Relaxed surfaces of CsTi2W5N28Si14 (Pm)

Miller indices refer to the conventional cell with roughly a = 7.7 Å, b = 13.0 Å, c = 7.7 Å, beta = 120.0°. A slab's termination, or an adsorbate's site, needn't be the most stable one. Unless it was free, the lattice is the bulk crystal's, which may come from another functional.

A (010) slab (2 Cs, 56 N, 28 Si, 4 Ti and 10 W atoms), relaxed in r2SCAN:
100
Lattice="7.68 0 0 0.0219 13.303 0 0 0 29.318" pbc="T T F"
Cs 7.645 0.031 8.488
N 6.045 0.315 11.186
N 1.091 1.258 11.173
N 3.849 2.209 11.185
N 6.588 3.156 11.177
N 1.655 4.111 11.168
N 4.397 5.068 11.178
N 7.147 6.017 11.168
N 2.211 6.97 11.177
N 4.953 7.923 11.172
N 0.022 8.872 11.185
N 2.756 9.826 11.177
N 5.509 10.779 11.182
N 0.56 11.736 11.183
N 3.309 12.674 11.178
Si 4.391 0.633 11.727
Si 2.202 2.535 11.686
Si 4.942 3.49 11.704
Si 0.007 4.433 11.669
Si 2.752 5.39 11.694
Si 5.499 6.337 11.688
Si 0.571 7.28 11.697
Si 3.307 8.233 11.717
Si 6.052 9.178 11.681
Si 1.116 10.133 11.712
Si 3.854 11.081 11.686
Si 1.674 12.987 11.747
Si 7.13 1.593 11.774
Si 6.595 12.034 11.758
N 4.405 0.604 13.443
N 2.2 2.52 13.407
N 4.931 3.504 13.423
N 7.678 4.413 13.4
N 2.718 5.38 13.419
N 5.521 6.332 13.409
N 0.571 7.258 13.423
N 3.309 8.24 13.427
N 6.057 9.187 13.406
N 1.097 10.173 13.429
N 3.85 11.076 13.413
N 1.684 12.985 13.446
N 7.138 1.575 13.462
N 6.575 12.043 13.462
W 3.275 3.804 14.648
W 6.045 4.752 14.648
W 1.073 5.664 14.642
Ti 3.889 6.671 14.628
W 6.614 7.589 14.647
Ti 1.669 8.599 14.646
Ti 0.038 0.019 14.69
W 2.764 0.937 14.671
Ti 5.498 1.947 14.672
W 0.565 2.84 14.665
W 4.416 9.492 14.653
W 7.126 10.455 14.67
W 2.216 11.403 14.67
W 4.924 12.316 14.676
N 4.4 0.607 15.895
N 7.138 1.589 15.891
N 2.206 2.535 15.912
N 4.926 3.521 15.889
N 7.679 4.425 15.905
N 2.724 5.391 15.856
N 5.513 6.333 15.872
N 0.576 7.255 15.875
N 3.309 8.227 15.856
N 6.051 9.172 15.911
N 1.102 10.155 15.895
N 3.849 11.064 15.918
N 6.569 12.032 15.899
N 1.692 12.983 15.909
Si 3.301 8.244 17.544
Si 4.4 0.629 17.621
Si 7.136 1.582 17.601
Si 2.201 2.527 17.637
Si 4.945 3.482 17.606
Si 7.683 4.43 17.632
Si 2.744 5.382 17.56
Si 5.503 6.336 17.571
Si 0.562 7.285 17.591
Si 6.053 9.186 17.632
Si 1.113 10.141 17.614
Si 3.858 11.085 17.649
Si 6.603 12.041 17.624
Si 1.67 12.989 17.63
N 6.04 0.319 18.141
N 1.102 1.271 18.146
N 3.851 2.22 18.133
N 6.585 3.174 18.141
N 1.658 4.127 18.136
N 4.389 5.084 18.135
N 7.138 6.023 18.14
N 2.216 6.967 18.132
N 4.942 7.909 18.145
N 0.02 8.861 18.133
N 2.759 9.807 18.141
N 5.506 10.763 18.15
N 0.568 11.72 18.14
N 3.318 12.668 18.15
Cs 3.816 6.683 20.83

A (010) slab with O added as an adsorbate (2 Cs, 56 N, 1 O, 28 Si, 4 Ti and 10 W atoms), relaxed in r2SCAN with the first 57 atoms held:
101
Lattice="7.68 0 0 0.0219 13.303 0 0 0 29.318" pbc="T T F"
Cs 7.645 0.031 7.238
N 6.045 0.315 9.936
N 1.091 1.258 9.923
N 3.849 2.209 9.935
N 6.588 3.156 9.927
N 1.655 4.111 9.918
N 4.397 5.068 9.928
N 7.147 6.017 9.918
N 2.211 6.97 9.927
N 4.953 7.923 9.922
N 0.022 8.872 9.935
N 2.756 9.826 9.927
N 5.509 10.779 9.932
N 0.56 11.736 9.933
N 3.309 12.674 9.928
Si 2.202 2.535 10.436
Si 0.007 4.433 10.419
Si 2.752 5.39 10.444
Si 5.499 6.337 10.438
Si 0.571 7.28 10.447
Si 6.052 9.178 10.431
Si 3.854 11.081 10.436
Si 4.391 0.633 10.477
Si 7.13 1.593 10.524
Si 4.942 3.49 10.454
Si 3.307 8.233 10.467
Si 1.116 10.133 10.462
Si 6.595 12.034 10.508
Si 1.674 12.987 10.497
N 4.405 0.604 12.193
N 7.138 1.575 12.212
N 2.2 2.52 12.157
N 4.931 3.504 12.173
N 7.678 4.413 12.15
N 2.718 5.38 12.169
N 5.521 6.332 12.159
N 0.571 7.258 12.173
N 3.309 8.24 12.177
N 6.057 9.187 12.156
N 1.097 10.173 12.179
N 3.85 11.076 12.163
N 6.575 12.043 12.212
N 1.684 12.985 12.196
Ti 0.038 0.019 13.44
W 2.764 0.937 13.421
Ti 5.498 1.947 13.422
W 0.565 2.84 13.415
W 3.275 3.804 13.398
W 6.045 4.752 13.398
W 1.073 5.664 13.392
Ti 3.889 6.671 13.378
W 6.614 7.589 13.397
Ti 1.669 8.599 13.396
W 4.416 9.492 13.403
W 7.126 10.455 13.42
W 2.216 11.403 13.42
W 4.924 12.316 13.426
N 6.046 9.182 14.505
N 4.398 0.598 14.638
N 7.14 1.589 14.63
N 4.924 3.521 14.627
N 7.68 4.427 14.649
N 2.714 5.385 14.605
N 5.513 6.339 14.622
N 0.58 7.272 14.615
N 3.305 8.224 14.595
N 1.11 10.158 14.645
N 6.561 12.043 14.645
N 2.205 2.532 14.656
N 3.846 11.065 14.662
N 1.695 12.98 14.651
Si 2.747 5.401 16.343
Si 3.337 8.244 16.312
Si 4.399 0.624 16.38
Si 7.134 1.58 16.354
Si 2.201 2.533 16.395
Si 4.942 3.498 16.362
Si 7.681 4.445 16.392
Si 5.496 6.38 16.361
Si 0.544 7.319 16.362
Si 1.085 10.122 16.386
Si 3.886 11.06 16.415
Si 6.589 12.006 16.394
Si 1.67 12.978 16.386
N 4.393 5.085 16.845
N 2.208 6.984 16.844
N 6.042 0.316 16.868
N 1.103 1.267 16.877
N 3.852 2.219 16.862
N 6.586 3.175 16.867
N 1.654 4.128 16.866
N 7.14 6.034 16.864
N 4.93 7.915 16.915
N 0.023 8.869 16.934
N 2.76 9.807 16.878
N 5.504 10.773 16.94
N 0.565 11.717 16.878
N 3.318 12.661 16.879
Si 6.05 9.179 17.594
O 5.951 9.124 19.147
Cs 3.494 8.313 19.967

A (010) slab with O added as an adsorbate (2 Cs, 56 N, 1 O, 28 Si, 4 Ti and 10 W atoms), relaxed in r2SCAN with the first 57 atoms held:
101
Lattice="7.68 0 0 0.0219 13.303 0 0 0 29.318" pbc="T T F"
Cs 7.645 0.031 7.238
N 6.045 0.315 9.936
N 1.091 1.258 9.923
N 3.849 2.209 9.935
N 6.588 3.156 9.927
N 1.655 4.111 9.918
N 4.397 5.068 9.928
N 7.147 6.017 9.918
N 2.211 6.97 9.927
N 4.953 7.923 9.922
N 0.022 8.872 9.935
N 2.756 9.826 9.927
N 5.509 10.779 9.932
N 0.56 11.736 9.933
N 3.309 12.674 9.928
Si 2.202 2.535 10.436
Si 0.007 4.433 10.419
Si 2.752 5.39 10.444
Si 5.499 6.337 10.438
Si 0.571 7.28 10.447
Si 6.052 9.178 10.431
Si 3.854 11.081 10.436
Si 4.391 0.633 10.477
Si 7.13 1.593 10.524
Si 4.942 3.49 10.454
Si 3.307 8.233 10.467
Si 1.116 10.133 10.462
Si 6.595 12.034 10.508
Si 1.674 12.987 10.497
N 4.405 0.604 12.193
N 7.138 1.575 12.212
N 2.2 2.52 12.157
N 4.931 3.504 12.173
N 7.678 4.413 12.15
N 2.718 5.38 12.169
N 5.521 6.332 12.159
N 0.571 7.258 12.173
N 3.309 8.24 12.177
N 6.057 9.187 12.156
N 1.097 10.173 12.179
N 3.85 11.076 12.163
N 6.575 12.043 12.212
N 1.684 12.985 12.196
Ti 0.038 0.019 13.44
W 2.764 0.937 13.421
Ti 5.498 1.947 13.422
W 0.565 2.84 13.415
W 3.275 3.804 13.398
W 6.045 4.752 13.398
W 1.073 5.664 13.392
Ti 3.889 6.671 13.378
W 6.614 7.589 13.397
Ti 1.669 8.599 13.396
W 4.416 9.492 13.403
W 7.126 10.455 13.42
W 2.216 11.403 13.42
W 4.924 12.316 13.426
N 7.664 4.403 14.511
N 4.402 0.608 14.636
N 7.135 1.593 14.638
N 4.924 3.519 14.631
N 2.726 5.377 14.607
N 5.52 6.334 14.625
N 0.563 7.255 14.623
N 3.307 8.232 14.604
N 1.098 10.167 14.635
N 6.572 12.034 14.639
N 2.208 2.528 14.651
N 6.051 9.174 14.651
N 3.85 11.066 14.662
N 1.698 12.99 14.655
Si 2.724 5.372 16.338
Si 3.305 8.221 16.329
Si 4.402 0.641 16.377
Si 7.138 1.631 16.373
Si 2.186 2.559 16.391
Si 4.979 3.501 16.373
Si 5.523 6.313 16.368
Si 0.552 7.241 16.368
Si 6.052 9.171 16.394
Si 1.111 10.13 16.371
Si 3.858 11.079 16.407
Si 6.603 12.047 16.378
Si 1.669 12.997 16.389
N 6.045 0.328 16.867
N 1.105 1.281 16.884
N 3.85 2.228 16.858
N 6.58 3.174 16.94
N 1.679 4.12 16.928
N 4.387 5.073 16.863
N 7.136 6.021 16.929
N 2.208 6.957 16.857
N 4.947 7.907 16.855
N 0.022 8.856 16.852
N 2.758 9.808 16.866
N 5.509 10.765 16.878
N 0.57 11.722 16.871
N 3.32 12.672 16.885
Si 7.686 4.44 17.593
O 0.124 4.437 19.147
Cs 2.713 4.364 19.984

A (010) slab (2 Cs, 56 N, 28 Si, 4 Ti and 10 W atoms), relaxed in r2SCAN with the first 57 atoms held:
100
Lattice="7.68 0 0 0.0219 13.303 0 0 0 29.318" pbc="T T F"
Cs 7.645 0.031 7.238
N 6.045 0.315 9.936
N 1.091 1.258 9.923
N 3.849 2.209 9.935
N 6.588 3.156 9.927
N 1.655 4.111 9.918
N 4.397 5.068 9.928
N 7.147 6.017 9.918
N 2.211 6.97 9.927
N 4.953 7.923 9.922
N 0.022 8.872 9.935
N 2.756 9.826 9.927
N 5.509 10.779 9.932
N 0.56 11.736 9.933
N 3.309 12.674 9.928
Si 2.202 2.535 10.436
Si 0.007 4.433 10.419
Si 2.752 5.39 10.444
Si 5.499 6.337 10.438
Si 0.571 7.28 10.447
Si 6.052 9.178 10.431
Si 3.854 11.081 10.436
Si 4.391 0.633 10.477
Si 7.13 1.593 10.524
Si 4.942 3.49 10.454
Si 3.307 8.233 10.467
Si 1.116 10.133 10.462
Si 6.595 12.034 10.508
Si 1.674 12.987 10.497
N 4.405 0.604 12.193
N 7.138 1.575 12.212
N 2.2 2.52 12.157
N 4.931 3.504 12.173
N 7.678 4.413 12.15
N 2.718 5.38 12.169
N 5.521 6.332 12.159
N 0.571 7.258 12.173
N 3.309 8.24 12.177
N 6.057 9.187 12.156
N 1.097 10.173 12.179
N 3.85 11.076 12.163
N 6.575 12.043 12.212
N 1.684 12.985 12.196
Ti 0.038 0.019 13.44
W 2.764 0.937 13.421
Ti 5.498 1.947 13.422
W 0.565 2.84 13.415
W 3.275 3.804 13.398
W 6.045 4.752 13.398
W 1.073 5.664 13.392
Ti 3.889 6.671 13.378
W 6.614 7.589 13.397
Ti 1.669 8.599 13.396
W 4.416 9.492 13.403
W 7.126 10.455 13.42
W 2.216 11.403 13.42
W 4.924 12.316 13.426
N 4.4 0.604 14.645
N 7.138 1.588 14.64
N 4.926 3.52 14.637
N 2.721 5.392 14.614
N 5.515 6.336 14.631
N 0.576 7.258 14.621
N 3.307 8.228 14.594
N 1.106 10.152 14.646
N 2.205 2.534 14.661
N 7.678 4.425 14.653
N 6.052 9.172 14.661
N 3.848 11.061 14.669
N 6.57 12.03 14.651
N 1.692 12.982 14.66
Si 2.75 5.381 16.331
Si 5.497 6.33 16.342
Si 0.56 7.28 16.335
Si 3.304 8.234 16.267
Si 4.4 0.631 16.372
Si 7.136 1.584 16.351
Si 2.201 2.529 16.389
Si 4.944 3.485 16.359
Si 7.683 4.43 16.384
Si 6.052 9.184 16.379
Si 1.109 10.141 16.357
Si 3.86 11.087 16.394
Si 6.603 12.043 16.375
Si 1.669 12.991 16.379
N 6.04 0.318 16.892
N 1.102 1.27 16.895
N 3.851 2.218 16.879
N 6.585 3.173 16.886
N 1.655 4.125 16.882
N 4.39 5.079 16.879
N 7.141 6.024 16.886
N 2.214 6.977 16.878
N 4.935 7.918 16.894
N 0.021 8.86 16.888
N 2.762 9.799 16.901
N 5.504 10.761 16.907
N 0.569 11.717 16.894
N 3.318 12.665 16.904
Cs 3.267 8.103 19.615
